Relaxed surfaces of Sc3MgRu2 (P4/mmm)

Miller indices refer to the conventional cell with roughly a = 3.2 Å, c = 10.7 Å. A slab's termination, or an adsorbate's site, needn't be the most stable one. Unless it was free, the lattice is the bulk crystal's, which may come from another functional.

A (001) slab (1 Mg, 2 Ru and 3 Sc atoms), relaxed in PBEsol with the first 3 atoms held:
6
Lattice="3.2069 0 0 0 3.2069 0 0 0 23.3354" pbc="T T F"
Sc 0 0 10.515
Ru 1.603 1.603 12.15
Sc 0 0 13.579
Sc 0 0 7.464
Ru 1.603 1.603 8.852
Mg 1.603 1.603 15.847
